Relaxed crystal structures

Rb8Na3InAl4F24 (Pm-3m), relaxed in r2SCAN:
{"group": "Pm-3m", "cell": {"a": 8.443}, "sites": [["In", "1a", 0, 0, 0], ["Na", "3c", 0, 0.5, 0.5], ["Al", "3d", 0.5, 0, 0], ["Al", "1b", 0.5, 0.5, 0.5], ["Rb", "8g", 0.2524, 0.2524, 0.2524], ["F", "6e", 0.2913, 0, 0], ["F", "6f", 0.283, 0.5, 0.5], ["F", "12h", 0.2191, 0.5, 0]]}

K8Na3GaAl4F24 (Pm-3m), relaxed in r2SCAN:
{"group": "Pm-3m", "cell": {"a": 8.207}, "sites": [["Ga", "1a", 0, 0, 0], ["Na", "3c", 0, 0.5, 0.5], ["Al", "3d", 0.5, 0, 0], ["Al", "1b", 0.5, 0.5, 0.5], ["K", "8g", 0.2517, 0.2517, 0.2517], ["F", "6e", 0.2845, 0, 0], ["F", "6f", 0.2781, 0.5, 0.5], ["F", "12h", 0.2232, 0.5, 0]]}

Rb6K2Na3InAl4F24 (R-3m), relaxed in r2SCAN:
{"group": "R-3m", "cell": {"a": 11.892, "c": 14.54}, "sites": [["In", "3a", 0, 0, 0], ["Al", "3b", 0, 0, 0.5], ["Al", "9d", 0.5, 0, 0.5], ["Na", "9e", 0.5, 0, 0], ["K", "6c", 0, 0, 0.254], ["Rb", "18h", 0.1682, 0.3364, 0.0842], ["F", "18h", 0.9033, 0.8066, 0.0973], ["F", "18h", 0.0722, 0.1444, 0.4266], ["F", "36i", 0.9799, 0.239, 0.2401]]}

Rb8K8Na7InAl8F48 (Fm-3m), relaxed in r2SCAN:
{"group": "Fm-3m", "cell": {"a": 16.517}, "sites": [["In", "4a", 0, 0, 0], ["Na", "4b", 0.5, 0.5, 0.5], ["Na", "24d", 0, 0.25, 0.25], ["Al", "24e", 0.259, 0, 0], ["Al", "8c", 0.25, 0.25, 0.25], ["Rb", "32f", 0.1265, 0.1265, 0.1265], ["K", "32f", 0.3759, 0.3759, 0.3759], ["F", "24e", 0.1507, 0, 0], ["F", "24e", 0.367, 0, 0], ["F", "96j", 0, 0.1109, 0.2577], ["F", "48g", 0.1396, 0.25, 0.25]]}

Rb6K2Na3InAl4F24 (R3m), relaxed in r2SCAN:
{"group": "R3m", "cell": {"a": 11.853, "c": 14.432}, "sites": [["K", "3a", 0, 0, 0.006], ["Al", "3a", 0, 0, 0.5012], ["Al", "9b", 0.4976, 0.5024, 0.4998], ["Na", "9b", 0.5008, 0.4992, -0.0004], ["In", "3a", 0, 0, 0.2611], ["K", "3a", 0, 0, 0.7499], ["Rb", "9b", 0.1662, 0.3324, 0.0844], ["Rb", "9b", 0.8327, 0.6654, 0.9164], ["F", "9b", 0.9001, 0.8002, 0.0935], ["F", "9b", 0.0941, 0.1882, 0.9046], ["F", "9b", 0.0723, 0.1446, 0.4261], ["F", "9b", 0.9274, 0.8548, 0.5734], ["F", "18c", 0.9783, 0.2415, 0.24], ["F", "18c", 0.017, 0.7633, 0.7602]]}

Rb6K2Na3InAl4F24 (Cm), relaxed in r2SCAN:
{"group": "Cm", "cell": {"a": 11.814, "b": 11.844, "c": 8.367, "beta": 90.24}, "sites": [["K", "2a", 0.0012, 0, 0.004], ["Al", "2a", 0.4984, 0, 0.5013], ["Al", "2a", 0.0009, 0, 0.5033], ["Al", "4b", 0.2502, 0.2493, -0.0028], ["Na", "2a", 0.4989, 0, -0.0014], ["Na", "4b", 0.2496, 0.2496, 0.5], ["In", "2a", 0.257, 0, 0.258], ["K", "2a", 0.251, 0, 0.7504], ["Rb", "2a", 0.7485, 0, 0.2512], ["Rb", "2a", 0.7492, 0, 0.7492], ["Rb", "4b", 0.0006, 0.2502, 0.2505], ["Rb", "4b", 0, 0.2511, 0.7487], ["F", "2a", -0.0028, 0, 0.2919], ["F", "2a", 0.0033, 0, 0.7148], ["F", "4b", 0.1435, 0.1448, -0.0071], ["F", "4b", 0.8566, 0.1451, -0.0005], ["F", "2a", 0.4975, 0, 0.282], ["F", "2a", 0.4972, 0, 0.7189], ["F", "4b", 0.388, 0.1085, 0.5003], ["F", "4b", 0.6074, 0.1091, 0.5003], ["F", "4b", 0.1115, 0.1097, 0.5028], ["F", "4b", 0.8904, 0.1102, 0.5038], ["F", "4b", 0.25, 0.2491, 0.218], ["F", "4b", 0.2509, 0.2498, 0.7771], ["F", "4b", 0.3598, 0.1388, -0.0033], ["F", "4b", 0.1405, 0.3603, -0.0016]]}

Rb8Na2LiInAl4F24 (P4/mmm), relaxed in r2SCAN:
{"group": "P4/mmm", "cell": {"a": 8.399, "c": 8.415}, "sites": [["In", "1a", 0, 0, 0], ["Li", "1c", 0.5, 0.5, 0], ["Na", "2e", 0, 0.5, 0.5], ["Al", "2f", 0, 0.5, 0], ["Al", "1b", 0, 0, 0.5], ["Al", "1d", 0.5, 0.5, 0.5], ["Rb", "8r", 0.2532, 0.2532, 0.2517], ["F", "4l", 0.2913, 0, 0], ["F", "2g", 0, 0, 0.291], ["F", "2h", 0.5, 0.5, 0.2797], ["F", "4o", 0.2827, 0.5, 0.5], ["F", "4n", 0.2237, 0.5, 0], ["F", "4i", 0, 0.5, 0.2189], ["F", "4m", 0.2201, 0, 0.5]]}

Rb17Na6InAl8F48 (Fm-3m), relaxed in r2SCAN:
{"group": "Fm-3m", "cell": {"a": 16.897}, "sites": [["In", "4a", 0, 0, 0], ["Rb", "4b", 0.5, 0.5, 0.5], ["Na", "24d", 0, 0.25, 0.25], ["Al", "24e", 0.2496, 0, 0], ["Al", "8c", 0.25, 0.25, 0.25], ["Rb", "32f", 0.1261, 0.1261, 0.1261], ["Rb", "32f", 0.3738, 0.3738, 0.3738], ["F", "24e", 0.1454, 0, 0], ["F", "24e", 0.3532, 0, 0], ["F", "96j", 0, 0.1096, 0.2496], ["F", "48g", 0.1416, 0.25, 0.25]]}

Rb17Na6InAl8F48 (R3m), relaxed in r2SCAN:
{"group": "R3m", "cell": {"a": 11.977, "c": 29.193}, "sites": [["In", "3a", 0, 0, 0.1309], ["Rb", "3a", 0, 0, 0.0023], ["Rb", "3a", 0, 0, 0.5005], ["Rb", "3a", 0, 0, 0.3741], ["Rb", "3a", 0, 0, 0.6264], ["Rb", "3a", 0, 0, 0.8744], ["Rb", "9b", 0.8325, 0.1675, 0.0421], ["Rb", "9b", 0.8326, 0.1674, 0.542], ["Rb", "9b", 0.1679, 0.8321, 0.9578], ["Rb", "9b", 0.1682, 0.8318, 0.4581], ["Al", "3a", 0, 0, 0.2497], ["Al", "3a", 0, 0, 0.75], ["Al", "9b", 0.1676, 0.8324, 0.0831], ["Al", "9b", 0.1672, 0.8328, 0.5836], ["Na", "9b", 0.833, 0.167, 0.166], ["Na", "9b", 0.8332, 0.1668, 0.667], ["F", "9b", 0.1019, 0.8981, 0.0459], ["F", "9b", 0.098, 0.902, 0.5493], ["F", "9b", 0.9032, 0.0968, 0.9511], ["F", "9b", 0.9014, 0.0986, 0.4527], ["F", "9b", 0.9283, 0.0717, 0.2125], ["F", "9b", 0.9279, 0.0721, 0.7138], ["F", "9b", 0.0722, 0.9278, 0.2853], ["F", "9b", 0.0722, 0.9278, 0.7862], ["F", "18c", 0.239, 0.2592, 0.1192], ["F", "18c", 0.2404, 0.2617, 0.6203], ["F", "18c", 0.7602, 0.7398, 0.88], ["F", "18c", 0.7626, 0.745, 0.3808]]}

Rb17Na6InAl8F48 (Immm), relaxed in r2SCAN:
{"group": "Immm", "cell": {"a": 11.863, "b": 11.972, "c": 16.867}, "sites": [["In", "2a", 0, 0, 0], ["Rb", "2b", 0.5, 0, 0], ["Na", "2c", 0, 0, 0.5], ["Na", "2d", 0, 0.5, 0], ["Na", "8k", 0.25, 0.25, 0.25], ["Al", "8n", 0.2495, 0.2627, 0], ["Al", "4i", 0, 0, 0.2557], ["Al", "4j", 0.5, 0, 0.2558], ["Rb", "8m", 0.2499, 0, 0.1287], ["Rb", "8m", 0.2501, 0, 0.375], ["Rb", "8l", 0, 0.2531, 0.1259], ["Rb", "8l", 0, 0.2471, 0.3743], ["F", "8n", 0.1423, 0.1561, 0], ["F", "8n", 0.3546, 0.1557, 0], ["F", "8n", 0.1407, 0.3686, 0], ["F", "8n", 0.3593, 0.3681, 0], ["F", "16o", 0.2496, 0.2591, 0.1097], ["F", "4i", 0, 0, 0.1494], ["F", "4i", 0, 0, 0.3626], ["F", "16o", 0.1095, 0.1088, 0.254], ["F", "4j", 0.5, 0, 0.1502], ["F", "4j", 0.5, 0, 0.3626], ["F", "16o", 0.3903, 0.1089, 0.2541]]}
